Relaxed structures from a DFT study of these cases:
- a top Cu atom (originally bonded to 1 O) carrying 1 HCOO (the surface has 1 H on its O atoms) on bare Cu2O(111)
- the etch reaction 1/2 Cu2O(s) + HCOOH(g) → Cu(HCOO)(g) + 0.5 H2O(g) of bulk Cu2O (Pn-3m)
- the vacancy left by removing a top Cu atom (originally bonded to 1 O) and putting 1 H in its place on bare Cu2O(111)
- the reaction Cu* + HCOOH(g) → Cu vacancy holding 1 H + Cu(HCOO)(g) at a top Cu atom (originally bonded to 1 O) on bare Cu2O(111)
- the reaction Cu* + HCOOH(g) → Cu(HCOO)* + H* (on O) at a top Cu atom (originally bonded to 1 O) on bare Cu2O(111)
- the reaction Cu(HCOO)* + H* (on O) → Cu vacancy holding 1 H + Cu(HCOO)(g) at a top Cu atom (originally bonded to 1 O) on bare Cu2O(111)

They can include metastable forms and reference structures, such as a clean host or a free molecule. Learned potentials proposed many of the starting structures, and made any amorphous part.

A slab (CCu64H2O34), relaxed in r2SCAN+rVV10 with the first 48 atoms held:
101
Lattice="11.9648 0 0 -5.9824 10.3618 0 0 0 27.5" pbc="T T F"
O 3.5 1.739 6
O 9.482 1.739 6
O 0.509 6.92 6
O 6.491 6.92 6
Cu -1.04 2.603 6.627
Cu 4.942 2.603 6.627
Cu -4.031 7.784 6.627
Cu 1.951 7.784 6.627
Cu 3.378 0.077 6.687
Cu 9.361 0.077 6.687
Cu 2.124 2.662 6.716
Cu 8.107 2.662 6.716
Cu 0.387 5.258 6.687
Cu 6.369 5.258 6.687
Cu -0.867 7.843 6.716
Cu 5.116 7.843 6.716
O 0.505 3.472 7.111
O 6.487 3.472 7.111
O -2.486 8.653 7.111
O 3.496 8.653 7.111
Cu -2.011 4.684 7.224
Cu 3.971 4.684 7.224
Cu -5.002 9.865 7.224
Cu 0.98 9.865 7.224
O -0.15 0.395 8.472
O 5.833 0.395 8.472
O -3.141 5.576 8.472
O 2.841 5.576 8.472
Cu 0.05 3.676 8.914
Cu 6.032 3.676 8.914
Cu -2.941 8.857 8.914
Cu 3.041 8.857 8.914
Cu 1.334 1.229 9.211
Cu 4.325 1.218 9.158
Cu 7.316 1.229 9.211
Cu 10.307 1.218 9.158
Cu -1.658 6.41 9.211
Cu 1.334 6.399 9.158
Cu 4.325 6.41 9.211
Cu 7.316 6.399 9.158
Cu 2.772 3.872 9.252
Cu 8.754 3.872 9.252
Cu -0.219 9.053 9.252
Cu 5.763 9.053 9.252
O 2.842 2.11 9.836
O 8.824 2.11 9.836
O -0.149 7.291 9.836
O 5.833 7.291 9.836
O -0.225 3.768 10.748
O 5.629 3.988 10.705
O -3.214 8.996 10.748
O 2.652 9.035 10.727
Cu 4.247 9.847 11.245
Cu 7.243 4.702 11.285
Cu -1.721 9.968 11.302
Cu -0.189 2.04 11.405
Cu 5.648 2.289 11.436
Cu -1.708 4.635 11.424
Cu -3.175 7.25 11.368
Cu 1.204 9.985 11.387
Cu 1.217 4.686 11.472
Cu 4.141 4.808 11.464
Cu 2.621 7.343 11.482
Cu -4.711 9.824 11.453
Cu 2.814 2.013 11.662
Cu 8.559 2.225 11.664
Cu -0.32 7.223 11.661
Cu 5.53 7.443 11.656
O 5.72 0.55 12.032
O 8.764 5.515 12.024
O 11.719 0.317 12.058
O 2.639 5.634 12.197
Cu 10.447 0.595 13.425
Cu 7.564 5.992 13.409
O 2.796 1.906 13.498
O 8.232 2.451 13.487
O -0.51 7.133 13.494
O 5.145 7.749 13.46
Cu -0.371 5.3 13.631
Cu -0.822 10.071 13.637
Cu 1.188 2.799 13.653
Cu 4.107 3.161 13.829
Cu 2.715 0.11 13.89
Cu 9.946 2.97 13.873
Cu 6.784 3.536 13.867
Cu -2.071 8.008 13.936
Cu 6.863 8.273 13.891
Cu 3.604 8.646 13.929
Cu 8.154 0.68 14.004
Cu 2.289 5.374 13.997
Cu 5.241 5.98 13.963
Cu 0.849 8.291 13.95
O -0.356 3.575 14.367
O 5.307 4.297 14.561
O -3.538 8.826 14.58
O 2.111 9.366 14.646
H -0.047 3.801 15.403
O 2.141 5.403 15.83
O 0.42 4.136 16.597
C 1.414 4.886 16.725
H 1.707 5.139 17.755

A slab (CCu64H2O34), relaxed in r2SCAN+rVV10 with the first 48 atoms held:
101
Lattice="11.9648 0 0 -5.9824 10.3618 0 0 0 27.5" pbc="T T F"
O 3.5 1.739 6
O 9.482 1.739 6
O 0.509 6.92 6
O 6.491 6.92 6
Cu -1.04 2.603 6.627
Cu 4.942 2.603 6.627
Cu -4.031 7.784 6.627
Cu 1.951 7.784 6.627
Cu 3.378 0.077 6.687
Cu 9.361 0.077 6.687
Cu 2.124 2.662 6.716
Cu 8.107 2.662 6.716
Cu 0.387 5.258 6.687
Cu 6.369 5.258 6.687
Cu -0.867 7.843 6.716
Cu 5.116 7.843 6.716
O 0.505 3.472 7.111
O 6.487 3.472 7.111
O -2.486 8.653 7.111
O 3.496 8.653 7.111
Cu -2.011 4.684 7.224
Cu 3.971 4.684 7.224
Cu -5.002 9.865 7.224
Cu 0.98 9.865 7.224
O -0.15 0.395 8.472
O 5.833 0.395 8.472
O -3.141 5.576 8.472
O 2.841 5.576 8.472
Cu 0.05 3.676 8.914
Cu 6.032 3.676 8.914
Cu -2.941 8.857 8.914
Cu 3.041 8.857 8.914
Cu 1.334 1.229 9.211
Cu 4.325 1.218 9.158
Cu 7.316 1.229 9.211
Cu 10.307 1.218 9.158
Cu -1.658 6.41 9.211
Cu 1.334 6.399 9.158
Cu 4.325 6.41 9.211
Cu 7.316 6.399 9.158
Cu 2.772 3.872 9.252
Cu 8.754 3.872 9.252
Cu -0.219 9.053 9.252
Cu 5.763 9.053 9.252
O 2.842 2.11 9.836
O 8.824 2.11 9.836
O -0.149 7.291 9.836
O 5.833 7.291 9.836
O -0.2 3.771 10.749
O 5.59 3.985 10.699
O 2.626 9.047 10.723
O -3.163 8.99 10.756
Cu 7.202 4.705 11.281
Cu 4.212 9.837 11.284
Cu -1.694 9.996 11.299
Cu -0.153 2.023 11.366
Cu -1.693 4.63 11.427
Cu -3.169 7.24 11.369
Cu -4.671 9.809 11.433
Cu 1.188 9.998 11.398
Cu 5.622 2.297 11.459
Cu 1.215 4.696 11.522
Cu 4.115 4.814 11.48
Cu 2.614 7.352 11.47
Cu 2.738 2.037 11.669
Cu 8.549 2.241 11.659
Cu -0.35 7.134 11.651
Cu 5.628 7.437 11.658
O 11.732 0.272 11.984
O 8.746 5.494 11.987
O 5.73 0.567 12.084
O 2.633 5.664 12.235
Cu 10.62 0.756 13.428
Cu 7.645 5.954 13.45
O 2.661 1.932 13.508
O 8.21 2.453 13.48
O -0.53 7.049 13.487
O 5.317 7.746 13.461
Cu -0.88 10.05 13.634
Cu 3.737 8.664 13.729
Cu 1.02 2.728 13.802
Cu 4.033 3.136 13.798
Cu -0.419 5.235 13.791
Cu 0.849 8.242 13.779
Cu 8.234 0.672 13.95
Cu 9.918 2.993 13.895
Cu 6.747 3.524 13.853
Cu 5.294 5.963 13.938
Cu 7.012 8.27 13.935
Cu 2.691 0.148 13.953
Cu 2.506 6.086 14.028
Cu -2.038 7.974 13.992
O -0.442 3.555 14.45
O 5.244 4.271 14.516
O 2.178 9.295 14.509
O -3.433 8.865 14.684
H 2.272 8.759 15.743
O 2.41 6.21 15.876
O 2.322 8.309 16.742
C 2.377 7.035 16.805
H 2.397 6.64 17.827

A slab (CCu64H2O34), relaxed in r2SCAN+rVV10 with the first 48 atoms held:
101
Lattice="11.9648 0 0 -5.9824 10.3618 0 0 0 27.5" pbc="T T F"
O 3.5 1.739 6
O 9.482 1.739 6
O 0.509 6.92 6
O 6.491 6.92 6
Cu -1.04 2.603 6.627
Cu 4.942 2.603 6.627
Cu -4.031 7.784 6.627
Cu 1.951 7.784 6.627
Cu 3.378 0.077 6.687
Cu 9.361 0.077 6.687
Cu 2.124 2.662 6.716
Cu 8.107 2.662 6.716
Cu 0.387 5.258 6.687
Cu 6.369 5.258 6.687
Cu -0.867 7.843 6.716
Cu 5.116 7.843 6.716
O 0.505 3.472 7.111
O 6.487 3.472 7.111
O -2.486 8.653 7.111
O 3.496 8.653 7.111
Cu -2.011 4.684 7.224
Cu 3.971 4.684 7.224
Cu -5.002 9.865 7.224
Cu 0.98 9.865 7.224
O -0.15 0.395 8.472
O 5.833 0.395 8.472
O -3.141 5.576 8.472
O 2.841 5.576 8.472
Cu 0.05 3.676 8.914
Cu 6.032 3.676 8.914
Cu -2.941 8.857 8.914
Cu 3.041 8.857 8.914
Cu 1.334 1.229 9.211
Cu 4.325 1.218 9.158
Cu 7.316 1.229 9.211
Cu 10.307 1.218 9.158
Cu -1.658 6.41 9.211
Cu 1.334 6.399 9.158
Cu 4.325 6.41 9.211
Cu 7.316 6.399 9.158
Cu 2.772 3.872 9.252
Cu 8.754 3.872 9.252
Cu -0.219 9.053 9.252
Cu 5.763 9.053 9.252
O 2.842 2.11 9.836
O 8.824 2.11 9.836
O -0.149 7.291 9.836
O 5.833 7.291 9.836
O -0.2 3.771 10.749
O 5.59 3.985 10.699
O 2.627 9.046 10.723
O -3.163 8.989 10.756
Cu 7.202 4.704 11.281
Cu 4.212 9.837 11.284
Cu -1.694 9.995 11.299
Cu -0.152 2.023 11.367
Cu -1.693 4.63 11.427
Cu -3.169 7.24 11.369
Cu -4.671 9.809 11.433
Cu 1.188 9.997 11.398
Cu 5.622 2.297 11.459
Cu 1.215 4.696 11.521
Cu 4.116 4.815 11.48
Cu 2.614 7.352 11.469
Cu 2.739 2.038 11.669
Cu 8.548 2.24 11.659
Cu -0.351 7.135 11.651
Cu 5.627 7.436 11.658
O 11.732 0.272 11.984
O 8.746 5.493 11.987
O 5.73 0.566 12.084
O 2.634 5.664 12.235
Cu 10.62 0.755 13.429
Cu 7.646 5.955 13.45
O 2.662 1.933 13.508
O 8.21 2.452 13.48
O -0.532 7.05 13.487
O 5.316 7.746 13.461
Cu -0.88 10.052 13.634
Cu 3.736 8.662 13.73
Cu 1.021 2.728 13.802
Cu 4.034 3.137 13.799
Cu -0.418 5.235 13.79
Cu 0.848 8.243 13.78
Cu 8.234 0.672 13.95
Cu 9.919 2.993 13.894
Cu 6.748 3.524 13.853
Cu 5.295 5.963 13.938
Cu 7.011 8.271 13.935
Cu 2.691 0.149 13.953
Cu 2.506 6.088 14.028
Cu -2.039 7.976 13.991
O -0.441 3.555 14.449
O 5.245 4.271 14.516
O 2.177 9.294 14.509
O -3.434 8.866 14.684
H 2.273 8.759 15.744
O 2.409 6.211 15.875
O 2.324 8.309 16.742
C 2.378 7.035 16.805
H 2.398 6.64 17.826

A slab (CCu64H2O34), relaxed in r2SCAN+rVV10 with the first 48 atoms held:
101
Lattice="11.9648 0 0 -5.9824 10.3618 0 0 0 27.5" pbc="T T F"
O 3.5 1.739 6
O 9.482 1.739 6
O 0.509 6.92 6
O 6.491 6.92 6
Cu -1.04 2.603 6.627
Cu 4.942 2.603 6.627
Cu -4.031 7.784 6.627
Cu 1.951 7.784 6.627
Cu 3.378 0.077 6.687
Cu 9.361 0.077 6.687
Cu 2.124 2.662 6.716
Cu 8.107 2.662 6.716
Cu 0.387 5.258 6.687
Cu 6.369 5.258 6.687
Cu -0.867 7.843 6.716
Cu 5.116 7.843 6.716
O 0.505 3.472 7.111
O 6.487 3.472 7.111
O -2.486 8.653 7.111
O 3.496 8.653 7.111
Cu -2.011 4.684 7.224
Cu 3.971 4.684 7.224
Cu -5.002 9.865 7.224
Cu 0.98 9.865 7.224
O -0.15 0.395 8.472
O 5.833 0.395 8.472
O -3.141 5.576 8.472
O 2.841 5.576 8.472
Cu 0.05 3.676 8.914
Cu 6.032 3.676 8.914
Cu -2.941 8.857 8.914
Cu 3.041 8.857 8.914
Cu 1.334 1.229 9.211
Cu 4.325 1.218 9.158
Cu 7.316 1.229 9.211
Cu 10.307 1.218 9.158
Cu -1.658 6.41 9.211
Cu 1.334 6.399 9.158
Cu 4.325 6.41 9.211
Cu 7.316 6.399 9.158
Cu 2.772 3.872 9.252
Cu 8.754 3.872 9.252
Cu -0.219 9.053 9.252
Cu 5.763 9.053 9.252
O 2.842 2.11 9.836
O 8.824 2.11 9.836
O -0.149 7.291 9.836
O 5.833 7.291 9.836
O -0.257 3.79 10.737
O 5.633 3.988 10.705
O 2.633 9.063 10.722
O -3.186 9 10.751
Cu 4.229 9.863 11.25
Cu 7.243 4.695 11.293
Cu -1.715 9.99 11.318
Cu -0.184 2.054 11.379
Cu 4.154 4.807 11.449
Cu -3.152 7.252 11.364
Cu 2.64 7.355 11.43
Cu -4.69 9.836 11.433
Cu 1.192 10.018 11.398
Cu 5.623 2.313 11.472
Cu -1.73 4.649 11.464
Cu 1.196 4.688 11.459
Cu 2.74 2.019 11.663
Cu 8.583 2.236 11.66
Cu -0.316 7.177 11.663
Cu 5.576 7.481 11.668
O 11.726 0.315 12.006
O 5.71 0.582 12.062
O 8.728 5.531 12.06
O 2.651 5.636 12.124
Cu 7.417 6.132 13.279
Cu 10.499 0.702 13.404
O 5.185 7.944 13.437
O 2.706 1.915 13.502
O 8.23 2.495 13.471
O -0.466 7.077 13.501
Cu -0.792 10.044 13.644
Cu 1.092 2.769 13.778
Cu 9.96 3.018 13.839
Cu 4.024 3.161 13.774
Cu 6.785 3.579 13.78
Cu -0.368 5.258 13.783
Cu 2.731 0.115 13.9
Cu 2.408 5.816 13.93
Cu 6.904 8.38 13.919
Cu 3.604 8.764 13.918
Cu 8.156 0.722 13.982
Cu -2.005 7.984 13.954
Cu 0.864 8.272 13.959
Cu 5.169 6.222 14.133
O -0.396 3.563 14.397
O 5.261 4.348 14.567
O -3.46 8.824 14.599
O 2.08 9.413 14.642
H 5.227 4.33 15.535
O 2.187 6.039 15.744
O 4.37 6.436 16.139
C 3.179 6.332 16.484
H 2.921 6.501 17.541

A slab (Cu63HO32), relaxed in r2SCAN+rVV10 with the first 48 atoms held:
96
Lattice="11.9648 0 0 -5.9824 10.3618 0 0 0 27.5" pbc="T T F"
O 3.5 1.739 6
O 9.482 1.739 6
O 0.509 6.92 6
O 6.491 6.92 6
Cu -1.04 2.603 6.627
Cu 4.942 2.603 6.627
Cu -4.031 7.784 6.627
Cu 1.951 7.784 6.627
Cu 3.378 0.077 6.687
Cu 9.361 0.077 6.687
Cu 2.124 2.662 6.716
Cu 8.107 2.662 6.716
Cu 0.387 5.258 6.687
Cu 6.369 5.258 6.687
Cu -0.867 7.843 6.716
Cu 5.116 7.843 6.716
O 0.505 3.472 7.111
O 6.487 3.472 7.111
O -2.486 8.653 7.111
O 3.496 8.653 7.111
Cu -2.011 4.684 7.224
Cu 3.971 4.684 7.224
Cu -5.002 9.865 7.224
Cu 0.98 9.865 7.224
O -0.15 0.395 8.472
O 5.833 0.395 8.472
O -3.141 5.576 8.472
O 2.841 5.576 8.472
Cu 0.05 3.676 8.914
Cu 6.032 3.676 8.914
Cu -2.941 8.857 8.914
Cu 3.041 8.857 8.914
Cu 1.334 1.229 9.211
Cu 4.325 1.218 9.158
Cu 7.316 1.229 9.211
Cu 10.307 1.218 9.158
Cu -1.658 6.41 9.211
Cu 1.334 6.399 9.158
Cu 4.325 6.41 9.211
Cu 7.316 6.399 9.158
Cu 2.772 3.872 9.252
Cu 8.754 3.872 9.252
Cu -0.219 9.053 9.252
Cu 5.763 9.053 9.252
O 2.842 2.11 9.836
O 8.824 2.11 9.836
O -0.149 7.291 9.836
O 5.833 7.291 9.836
O 5.571 3.833 10.698
O -0.143 3.876 10.748
O -3.135 8.974 10.733
O 2.709 8.971 10.736
Cu -1.71 10.07 11.212
Cu -0.146 2.12 11.345
Cu 7.118 4.631 11.319
Cu 4.258 9.818 11.333
Cu -1.666 4.727 11.358
Cu -3.179 7.225 11.362
Cu -4.62 9.838 11.4
Cu 1.25 9.894 11.432
Cu 5.698 2.138 11.466
Cu 4.139 4.745 11.47
Cu 1.324 4.775 11.489
Cu 2.721 7.253 11.458
Cu 8.599 1.973 11.663
Cu 2.742 2.08 11.678
Cu 5.94 7.494 11.668
Cu -0.186 7.1 11.764
O -0.175 0.348 11.881
O 8.669 5.443 11.885
O 5.762 0.417 12.129
O 2.751 5.617 12.26
Cu -0.618 9.187 13.168
O 2.648 2.04 13.527
O 8.466 1.959 13.513
Cu -0.082 5.424 13.479
O 6.044 7.689 13.512
Cu 11.009 0.601 13.582
Cu 1.181 7.659 13.621
Cu -4.158 8.284 13.624
Cu 3.023 0.254 13.704
Cu 4.149 3.113 13.662
Cu 7.043 3.112 13.67
Cu -3.046 5.542 13.706
Cu 5.851 5.859 13.67
Cu 4.322 8.377 13.726
Cu 8.597 0.132 13.809
Cu 0.983 2.791 13.782
Cu 10.052 2.852 13.829
O 5.596 4.122 14.015
O -2.463 8.904 13.997
Cu -1.309 7.274 14.198
O 2.61 8.732 14.185
O -0.437 3.764 14.285
O -2.36 6.072 15.335
H -1.822 5.353 15.69

A slab (Cu63HO32), relaxed in r2SCAN+rVV10 with the first 48 atoms held:
96
Lattice="11.9648 0 0 -5.9824 10.3618 0 0 0 27.5" pbc="T T F"
O 3.5 1.739 6
O 9.482 1.739 6
O 0.509 6.92 6
O 6.491 6.92 6
Cu -1.04 2.603 6.627
Cu 4.942 2.603 6.627
Cu -4.031 7.784 6.627
Cu 1.951 7.784 6.627
Cu 3.378 0.077 6.687
Cu 9.361 0.077 6.687
Cu 2.124 2.662 6.716
Cu 8.107 2.662 6.716
Cu 0.387 5.258 6.687
Cu 6.369 5.258 6.687
Cu -0.867 7.843 6.716
Cu 5.116 7.843 6.716
O 0.505 3.472 7.111
O 6.487 3.472 7.111
O -2.486 8.653 7.111
O 3.496 8.653 7.111
Cu -2.011 4.684 7.224
Cu 3.971 4.684 7.224
Cu -5.002 9.865 7.224
Cu 0.98 9.865 7.224
O -0.15 0.395 8.472
O 5.833 0.395 8.472
O -3.141 5.576 8.472
O 2.841 5.576 8.472
Cu 0.05 3.676 8.914
Cu 6.032 3.676 8.914
Cu -2.941 8.857 8.914
Cu 3.041 8.857 8.914
Cu 1.334 1.229 9.211
Cu 4.325 1.218 9.158
Cu 7.316 1.229 9.211
Cu 10.307 1.218 9.158
Cu -1.658 6.41 9.211
Cu 1.334 6.399 9.158
Cu 4.325 6.41 9.211
Cu 7.316 6.399 9.158
Cu 2.772 3.872 9.252
Cu 8.754 3.872 9.252
Cu -0.219 9.053 9.252
Cu 5.763 9.053 9.252
O 2.842 2.11 9.836
O 8.824 2.11 9.836
O -0.149 7.291 9.836
O 5.833 7.291 9.836
O 5.574 3.828 10.7
O -3.133 8.966 10.733
O 2.697 8.961 10.734
O -0.14 3.866 10.751
Cu -1.724 10.083 11.218
Cu -0.144 2.107 11.337
Cu 7.116 4.635 11.324
Cu 4.242 9.807 11.34
Cu -1.661 4.716 11.367
Cu -3.176 7.215 11.356
Cu -4.61 9.837 11.406
Cu 1.241 9.896 11.423
Cu 5.688 2.13 11.464
Cu 4.149 4.742 11.476
Cu 1.325 4.772 11.484
Cu 2.731 7.245 11.464
Cu 2.697 2.038 11.674
Cu 8.613 2.002 11.666
Cu 5.943 7.482 11.669
Cu -0.17 7.087 11.761
O -0.183 0.329 11.868
O 8.675 5.436 11.892
O 5.757 0.413 12.137
O 2.755 5.604 12.262
Cu -0.624 9.176 13.158
O 2.585 2.01 13.524
O 8.472 1.998 13.517
Cu -0.055 5.434 13.487
O 6.048 7.653 13.515
Cu 11.05 0.7 13.567
Cu 4.085 3.093 13.632
Cu 5.82 5.821 13.642
Cu 1.199 7.67 13.612
Cu -4.146 8.246 13.624
Cu 2.982 0.221 13.674
Cu 7.005 3.104 13.655
Cu -3.021 5.55 13.706
Cu 4.33 8.371 13.701
Cu 8.627 0.165 13.782
Cu 0.929 2.779 13.806
Cu 10.047 2.904 13.86
O 5.535 4.088 14.004
O -2.45 8.888 13.992
O 2.622 8.761 14.149
Cu -1.294 7.274 14.209
O -0.442 3.808 14.343
O -2.354 6.077 15.344
H -1.809 5.359 15.691

A slab (Cu63HO32), relaxed in r2SCAN+rVV10 with the first 48 atoms held:
96
Lattice="11.9648 0 0 -5.9824 10.3618 0 0 0 27.5" pbc="T T F"
O 3.5 1.739 6
O 9.482 1.739 6
O 0.509 6.92 6
O 6.491 6.92 6
Cu -1.04 2.603 6.627
Cu 4.942 2.603 6.627
Cu -4.031 7.784 6.627
Cu 1.951 7.784 6.627
Cu 3.378 0.077 6.687
Cu 9.361 0.077 6.687
Cu 2.124 2.662 6.716
Cu 8.107 2.662 6.716
Cu 0.387 5.258 6.687
Cu 6.369 5.258 6.687
Cu -0.867 7.843 6.716
Cu 5.116 7.843 6.716
O 0.505 3.472 7.111
O 6.487 3.472 7.111
O -2.486 8.653 7.111
O 3.496 8.653 7.111
Cu -2.011 4.684 7.224
Cu 3.971 4.684 7.224
Cu -5.002 9.865 7.224
Cu 0.98 9.865 7.224
O -0.15 0.395 8.472
O 5.833 0.395 8.472
O -3.141 5.576 8.472
O 2.841 5.576 8.472
Cu 0.05 3.676 8.914
Cu 6.032 3.676 8.914
Cu -2.941 8.857 8.914
Cu 3.041 8.857 8.914
Cu 1.334 1.229 9.211
Cu 4.325 1.218 9.158
Cu 7.316 1.229 9.211
Cu 10.307 1.218 9.158
Cu -1.658 6.41 9.211
Cu 1.334 6.399 9.158
Cu 4.325 6.41 9.211
Cu 7.316 6.399 9.158
Cu 2.772 3.872 9.252
Cu 8.754 3.872 9.252
Cu -0.219 9.053 9.252
Cu 5.763 9.053 9.252
O 2.842 2.11 9.836
O 8.824 2.11 9.836
O -0.149 7.291 9.836
O 5.833 7.291 9.836
O 5.571 3.833 10.701
O -0.138 3.884 10.744
O -3.143 8.979 10.735
O 2.719 8.975 10.735
Cu -1.711 10.07 11.214
Cu -0.139 2.131 11.346
Cu 7.121 4.626 11.31
Cu 4.272 9.832 11.313
Cu -1.667 4.723 11.357
Cu -3.165 7.228 11.364
Cu -4.624 9.851 11.401
Cu 1.259 9.906 11.413
Cu 5.691 2.138 11.473
Cu 4.132 4.735 11.473
Cu 1.327 4.79 11.49
Cu 2.744 7.257 11.454
Cu 8.605 1.942 11.663
Cu 2.829 2.105 11.68
Cu 5.914 7.515 11.665
Cu -0.257 7.079 11.766
O -0.17 0.368 11.899
O 8.668 5.441 11.873
O 5.771 0.413 12.127
O 2.757 5.627 12.266
Cu -0.616 9.181 13.155
O 8.482 1.905 13.516
O 2.788 2.082 13.53
Cu -0.147 5.403 13.493
O 6.019 7.733 13.505
Cu 10.937 0.466 13.579
Cu 1.137 7.612 13.61
Cu -4.185 8.328 13.628
Cu 3.068 0.284 13.731
Cu 1.113 2.813 13.711
Cu 7.118 3.121 13.698
Cu 4.273 3.164 13.674
Cu -3.125 5.537 13.709
Cu 5.917 5.903 13.7
Cu 4.277 8.349 13.745
Cu 8.55 0.078 13.827
Cu 10.083 2.787 13.778
O -2.492 8.921 14.033
O 5.71 4.168 14.073
O -0.381 3.679 14.152
Cu -1.362 7.269 14.156
O 2.56 8.678 14.198
O -2.417 6.065 15.325
H -3.029 6.581 15.863

A slab (Cu63HO32, net moment 2 μB), relaxed in r2SCAN+rVV10 with the first 48 atoms held:
96
Lattice="11.9648 0 0 -5.9824 10.3618 0 0 0 27.5" pbc="T T F"
O 3.5 1.739 6
O 9.482 1.739 6
O 0.509 6.92 6
O 6.491 6.92 6
Cu -1.04 2.603 6.627
Cu 4.942 2.603 6.627
Cu -4.031 7.784 6.627
Cu 1.951 7.784 6.627
Cu 3.378 0.077 6.687
Cu 9.361 0.077 6.687
Cu 2.124 2.662 6.716
Cu 8.107 2.662 6.716
Cu 0.387 5.258 6.687
Cu 6.369 5.258 6.687
Cu -0.867 7.843 6.716
Cu 5.116 7.843 6.716
O 0.505 3.472 7.111
O 6.487 3.472 7.111
O -2.486 8.653 7.111
O 3.496 8.653 7.111
Cu -2.011 4.684 7.224
Cu 3.971 4.684 7.224
Cu -5.002 9.865 7.224
Cu 0.98 9.865 7.224
O -0.15 0.395 8.472
O 5.833 0.395 8.472
O -3.141 5.576 8.472
O 2.841 5.576 8.472
Cu 0.05 3.676 8.914
Cu 6.032 3.676 8.914
Cu -2.941 8.857 8.914
Cu 3.041 8.857 8.914
Cu 1.334 1.229 9.211
Cu 4.325 1.218 9.158
Cu 7.316 1.229 9.211
Cu 10.307 1.218 9.158
Cu -1.658 6.41 9.211
Cu 1.334 6.399 9.158
Cu 4.325 6.41 9.211
Cu 7.316 6.399 9.158
Cu 2.772 3.872 9.252
Cu 8.754 3.872 9.252
Cu -0.219 9.053 9.252
Cu 5.763 9.053 9.252
O 2.842 2.11 9.836
O 8.824 2.11 9.836
O -0.149 7.291 9.836
O 5.833 7.291 9.836
O 5.566 3.837 10.699
O -0.143 3.877 10.746
O -3.129 8.966 10.735
O 2.699 8.958 10.733
Cu -1.714 10.078 11.216
Cu -0.14 2.121 11.343
Cu 7.116 4.634 11.315
Cu 4.247 9.817 11.32
Cu -1.666 4.719 11.371
Cu -3.163 7.214 11.357
Cu -4.606 9.845 11.402
Cu 1.248 9.909 11.41
Cu 5.677 2.143 11.474
Cu 4.135 4.734 11.486
Cu 1.317 4.782 11.49
Cu 2.737 7.245 11.47
Cu 8.598 1.994 11.667
Cu 2.746 2.068 11.674
Cu 5.928 7.505 11.666
Cu -0.231 7.088 11.766
O -0.177 0.342 11.86
O 8.669 5.433 11.893
O 5.764 0.42 12.133
O 2.751 5.608 12.272
Cu -0.627 9.199 13.168
Cu 10.969 0.615 13.539
O 2.655 2.049 13.524
O 8.437 1.979 13.519
Cu -0.107 5.435 13.507
O 6.03 7.708 13.51
Cu 4.14 3.148 13.636
Cu 1.161 7.649 13.609
Cu -4.157 8.282 13.624
Cu 2.998 0.254 13.689
Cu 0.977 2.784 13.732
Cu 7.01 3.128 13.677
Cu -3.13 5.616 13.716
Cu 5.849 5.873 13.665
Cu 4.299 8.389 13.703
Cu 8.567 0.146 13.793
Cu 10.028 2.864 13.825
O -2.468 8.922 14.031
O 5.573 4.147 14.058
O -0.44 3.755 14.224
Cu -1.339 7.285 14.173
O 2.582 8.741 14.152
O -2.446 6.117 15.346
H -3.053 6.658 15.866

A slab (Cu63HO32), relaxed in r2SCAN+rVV10 with the first 48 atoms held:
96
Lattice="11.9648 0 0 -5.9824 10.3618 0 0 0 27.5" pbc="T T F"
O 3.5 1.739 6
O 9.482 1.739 6
O 0.509 6.92 6
O 6.491 6.92 6
Cu -1.04 2.603 6.627
Cu 4.942 2.603 6.627
Cu -4.031 7.784 6.627
Cu 1.951 7.784 6.627
Cu 3.378 0.077 6.687
Cu 9.361 0.077 6.687
Cu 2.124 2.662 6.716
Cu 8.107 2.662 6.716
Cu 0.387 5.258 6.687
Cu 6.369 5.258 6.687
Cu -0.867 7.843 6.716
Cu 5.116 7.843 6.716
O 0.505 3.472 7.111
O 6.487 3.472 7.111
O -2.486 8.653 7.111
O 3.496 8.653 7.111
Cu -2.011 4.684 7.224
Cu 3.971 4.684 7.224
Cu -5.002 9.865 7.224
Cu 0.98 9.865 7.224
O -0.15 0.395 8.472
O 5.833 0.395 8.472
O -3.141 5.576 8.472
O 2.841 5.576 8.472
Cu 0.05 3.676 8.914
Cu 6.032 3.676 8.914
Cu -2.941 8.857 8.914
Cu 3.041 8.857 8.914
Cu 1.334 1.229 9.211
Cu 4.325 1.218 9.158
Cu 7.316 1.229 9.211
Cu 10.307 1.218 9.158
Cu -1.658 6.41 9.211
Cu 1.334 6.399 9.158
Cu 4.325 6.41 9.211
Cu 7.316 6.399 9.158
Cu 2.772 3.872 9.252
Cu 8.754 3.872 9.252
Cu -0.219 9.053 9.252
Cu 5.763 9.053 9.252
O 2.842 2.11 9.836
O 8.824 2.11 9.836
O -0.149 7.291 9.836
O 5.833 7.291 9.836
O 5.625 4.029 10.648
O -0.166 3.746 10.75
O 2.7 8.867 10.733
O -3.25 9.114 10.729
Cu -0.208 1.933 11.186
Cu 7.188 4.787 11.337
Cu 1.299 9.943 11.304
Cu -1.751 10.049 11.301
Cu 5.723 2.307 11.362
Cu -1.677 4.633 11.362
Cu -3.235 7.376 11.377
Cu 1.319 4.573 11.54
Cu 4.168 4.794 11.542
Cu 2.695 7.159 11.508
Cu 4.168 9.746 11.461
Cu -4.776 9.864 11.485
Cu 8.654 1.98 11.691
Cu 2.956 2.15 11.691
Cu -0.221 6.987 11.66
Cu 5.812 7.319 11.684
O 5.788 0.54 11.878
O -3.183 5.592 11.884
O 11.621 0.282 12.134
O 2.687 5.515 12.311
Cu 7.007 3.242 13.387
Cu -0.258 9.699 13.352
Cu -0.407 1.51 13.522
O 8.334 1.9 13.52
O 3.193 2.153 13.544
Cu 4.671 3.313 13.482
Cu 5.924 5.342 13.458
O -0.328 6.648 13.494
O 5.795 7.243 13.537
Cu 8.333 0.069 13.688
Cu 3.151 0.309 13.74
Cu 8.62 5.182 13.675
Cu 4.131 8.025 13.672
Cu -4.542 8.096 13.706
Cu -0.305 4.817 13.794
Cu -1.704 7.831 13.828
Cu 1.136 7.751 13.777
Cu 1.529 2.836 13.93
Cu 9.788 2.942 14.22
O 2.569 8.727 14.24
O -3.043 8.952 14.242
O -0.233 3.106 14.487
O 8.921 4.486 15.33
H 8.111 4.275 15.809
